Relaxed surfaces of CuPS3 (P42/mnm)

Miller indices refer to the conventional cell with roughly a = 5.3 Å, c = 14.9 Å. A slab's termination, or an adsorbate's site, needn't be the most stable one. Unless it was free, the lattice is the bulk crystal's, which may come from another functional.

A (101) slab with H added as an adsorbate (8 Cu, 1 H, 8 P and 24 S atoms, net moment 0.9 μB), relaxed in r2SCAN+rVV10 with the first 22 atoms held:
41
Lattice="5.2183 0 0 0 15.8293 0 0 0 23.0092" pbc="T T F"
S 1.592 4.222 5.786
S 1.017 12.137 5.786
S 3.809 6.561 6.76
S 4.019 14.476 6.76
Cu 0.332 2.961 7.121
Cu 2.277 10.876 7.121
S 1.18 0.942 7.317
P 2.663 4.868 7.32
S 1.429 8.857 7.317
P 5.165 12.783 7.32
S 3.842 3.547 8.339
P 2.678 7.543 8.253
S 3.986 11.461 8.339
P 5.15 15.458 8.253
S 1.53 5.864 8.824
S 1.08 13.778 8.824
Cu 2.502 1.811 8.946
Cu 0.107 9.726 8.946
S 3.923 0.206 9.747
S 3.905 8.121 9.747
S 1.314 2.547 10.763
S 1.295 10.462 10.763
S 4.032 12.639 11.493
Cu 5.191 0.857 11.588
Cu 2.705 8.895 11.588
S 3.698 4.821 11.661
P 2.573 3.118 12.233
S 1.374 7.129 12.17
P 5.175 11.214 12.163
S 1.301 14.925 12.197
Cu 3.279 15.486 12.98
S 3.815 1.796 13.155
P 2.568 5.805 13.171
S 4.036 9.762 13.155
Cu 4.879 7.757 13.37
S 1.456 4.092 13.745
S 1.206 11.872 13.776
P 0.747 13.922 13.919
S 3.642 6.463 14.7
S 4.246 14.469 14.741
H 1.748 14.138 14.883

A (101) slab with H added as an adsorbate (8 Cu, 1 H, 8 P and 24 S atoms, net moment 0.5 μB), relaxed in r2SCAN+rVV10 with the first 22 atoms held:
41
Lattice="5.2183 0 0 0 15.8293 0 0 0 23.0092" pbc="T T F"
S 1.592 4.222 5.786
S 1.017 12.137 5.786
S 3.809 6.561 6.76
S 4.019 14.476 6.76
Cu 0.332 2.961 7.121
Cu 2.277 10.876 7.121
S 1.18 0.942 7.317
P 2.663 4.868 7.32
S 1.429 8.857 7.317
P 5.165 12.783 7.32
S 3.842 3.547 8.339
P 2.678 7.543 8.253
S 3.986 11.461 8.339
P 5.15 15.458 8.253
S 1.53 5.864 8.824
S 1.08 13.778 8.824
Cu 2.502 1.811 8.946
Cu 0.107 9.726 8.946
S 3.923 0.206 9.747
S 3.905 8.121 9.747
S 1.314 2.547 10.763
S 1.295 10.462 10.763
Cu 5.107 0.943 11.549
Cu 2.706 8.861 11.58
S 3.743 4.668 11.71
S 4.133 12.7 11.689
S 1.371 7.03 12.073
S 1.207 15.033 12.196
P 2.475 3.05 12.348
P 0.078 11.043 12.264
P 3.158 6.35 12.838
S 3.776 1.739 13.212
H 0.328 4.171 13.169
S 4.065 9.727 13.218
P 0.038 13.703 13.202
Cu 4.908 7.646 13.338
Cu 2.909 15.563 13.439
S 1.212 12.018 13.751
S 1.331 3.679 13.952
S 3.563 6.366 14.789
S 4.182 14.302 14.751

A (101) slab with H added as an adsorbate (8 Cu, 1 H, 8 P and 24 S atoms, net moment 1 μB), relaxed in r2SCAN+rVV10 with the first 22 atoms held:
41
Lattice="5.2183 0 0 0 15.8293 0 0 0 23.0092" pbc="T T F"
S 1.592 4.222 5.786
S 1.017 12.137 5.786
S 3.809 6.561 6.76
S 4.019 14.476 6.76
Cu 0.332 2.961 7.121
Cu 2.277 10.876 7.121
S 1.18 0.942 7.317
P 2.663 4.868 7.32
S 1.429 8.857 7.317
P 5.165 12.783 7.32
S 3.842 3.547 8.339
P 2.678 7.543 8.253
S 3.986 11.461 8.339
P 5.15 15.458 8.253
S 1.53 5.864 8.824
S 1.08 13.778 8.824
Cu 2.502 1.811 8.946
Cu 0.107 9.726 8.946
S 3.923 0.206 9.747
S 3.905 8.121 9.747
S 1.314 2.547 10.763
S 1.295 10.462 10.763
Cu 5.067 0.994 11.5
Cu 2.631 8.784 11.495
S 3.667 4.794 11.715
S 4.315 12.719 11.908
S 1.326 7.073 12.195
P 2.511 3.133 12.276
P 0.13 10.896 12.374
S 1.094 15.357 12.702
S 3.955 9.601 13.115
S 3.8 1.847 13.208
P 2.518 5.785 13.224
Cu 4.86 7.634 13.444
Cu 3.194 15.568 13.432
P 0.027 13.451 13.663
S 1.36 4.081 13.763
H 0.842 0.115 13.893
S 1.214 11.487 14.003
S 3.579 6.396 14.777
S 3.919 14.162 14.993

A (101) slab (8 Cu, 8 P and 24 S atoms), relaxed in r2SCAN+rVV10 with the first 22 atoms held:
40
Lattice="5.2183 0 0 0 15.8293 0 0 0 23.0092" pbc="T T F"
S 1.592 4.222 5.786
S 1.017 12.137 5.786
S 3.809 6.561 6.76
S 4.019 14.476 6.76
Cu 0.332 2.961 7.121
Cu 2.277 10.876 7.121
S 1.18 0.942 7.317
P 2.663 4.868 7.32
S 1.429 8.857 7.317
P 5.165 12.783 7.32
S 3.842 3.547 8.339
P 2.678 7.543 8.253
S 3.986 11.461 8.339
P 5.15 15.458 8.253
S 1.53 5.864 8.824
S 1.08 13.778 8.824
Cu 2.502 1.811 8.946
Cu 0.107 9.726 8.946
S 3.923 0.206 9.747
S 3.905 8.121 9.747
S 1.314 2.547 10.763
S 1.295 10.462 10.763
Cu 5.111 0.941 11.563
Cu 2.715 8.856 11.562
S 3.69 4.802 11.69
S 4.136 12.718 11.688
S 1.377 7.118 12.169
S 1.232 15.035 12.17
P 2.539 3.123 12.258
P 0.068 11.039 12.257
S 3.788 1.809 13.192
P 2.556 5.798 13.191
S 4.039 9.723 13.191
P 0.053 13.714 13.19
Cu 4.885 7.704 13.384
Cu 2.94 15.62 13.388
S 1.409 4.105 13.752
S 1.198 12.021 13.751
S 3.623 6.45 14.725
S 4.203 14.361 14.725

A (101) slab (8 Cu, 8 P and 24 S atoms), relaxed in HSE06+D4 with the first 22 atoms held:
40
Lattice="5.2183 0 0 0 15.8293 0 0 0 23.0092" pbc="T T F"
S 1.592 4.222 5.786
S 1.017 12.137 5.786
S 3.809 6.561 6.76
S 4.019 14.476 6.76
Cu 0.332 2.961 7.121
Cu 2.277 10.876 7.121
S 1.18 0.942 7.317
P 2.663 4.868 7.32
S 1.429 8.857 7.317
P 5.165 12.783 7.32
S 3.842 3.547 8.339
P 2.678 7.543 8.253
S 3.986 11.461 8.339
P 5.15 15.458 8.253
S 1.53 5.864 8.824
S 1.08 13.778 8.824
Cu 2.502 1.811 8.946
Cu 0.107 9.726 8.946
S 3.923 0.206 9.747
S 3.905 8.121 9.747
S 1.314 2.547 10.763
S 1.295 10.462 10.763
Cu 5.112 0.943 11.574
Cu 2.715 8.858 11.574
S 3.675 4.785 11.664
S 4.153 12.7 11.664
S 1.373 7.085 12.121
S 1.237 14.999 12.121
P 2.535 3.123 12.241
P 0.074 11.038 12.241
P 2.539 5.783 13.143
P 0.07 13.698 13.143
S 3.768 1.836 13.199
S 4.059 9.75 13.199
Cu 4.908 7.704 13.389
Cu 2.92 15.619 13.389
S 1.393 4.109 13.703
S 1.216 12.023 13.703
S 3.584 6.426 14.685
S 4.243 14.341 14.685

A (101) slab with H added as an adsorbate (8 Cu, 1 H, 8 P and 24 S atoms, net moment 1 μB), relaxed in HSE06+D4 with the first 22 atoms held:
41
Lattice="5.2183 0 0 0 15.8293 0 0 0 23.0092" pbc="T T F"
S 1.592 4.222 5.786
S 1.017 12.137 5.786
S 3.809 6.561 6.76
S 4.019 14.476 6.76
Cu 0.332 2.961 7.121
Cu 2.277 10.876 7.121
S 1.18 0.942 7.317
P 2.663 4.868 7.32
S 1.429 8.857 7.317
P 5.165 12.783 7.32
S 3.842 3.547 8.339
P 2.678 7.543 8.253
S 3.986 11.461 8.339
P 5.15 15.458 8.253
S 1.53 5.864 8.824
S 1.08 13.778 8.824
Cu 2.502 1.811 8.946
Cu 0.107 9.726 8.946
S 3.923 0.206 9.747
S 3.905 8.121 9.747
S 1.314 2.547 10.763
S 1.295 10.462 10.763
Cu 5.111 0.944 11.563
Cu 2.658 8.813 11.572
S 3.734 4.664 11.657
S 4.131 12.666 11.675
S 1.347 6.945 12.033
S 1.202 14.982 12.146
P 0.069 11.02 12.247
P 2.471 3.07 12.322
P 3.139 6.331 12.767
H 0.336 4.197 13.121
S 3.757 1.775 13.205
S 4.073 9.706 13.197
P 0.042 13.674 13.16
Cu 4.961 7.628 13.411
Cu 2.868 15.583 13.439
S 1.202 12.001 13.712
S 1.323 3.7 13.909
S 3.535 6.329 14.715
S 4.203 14.288 14.705
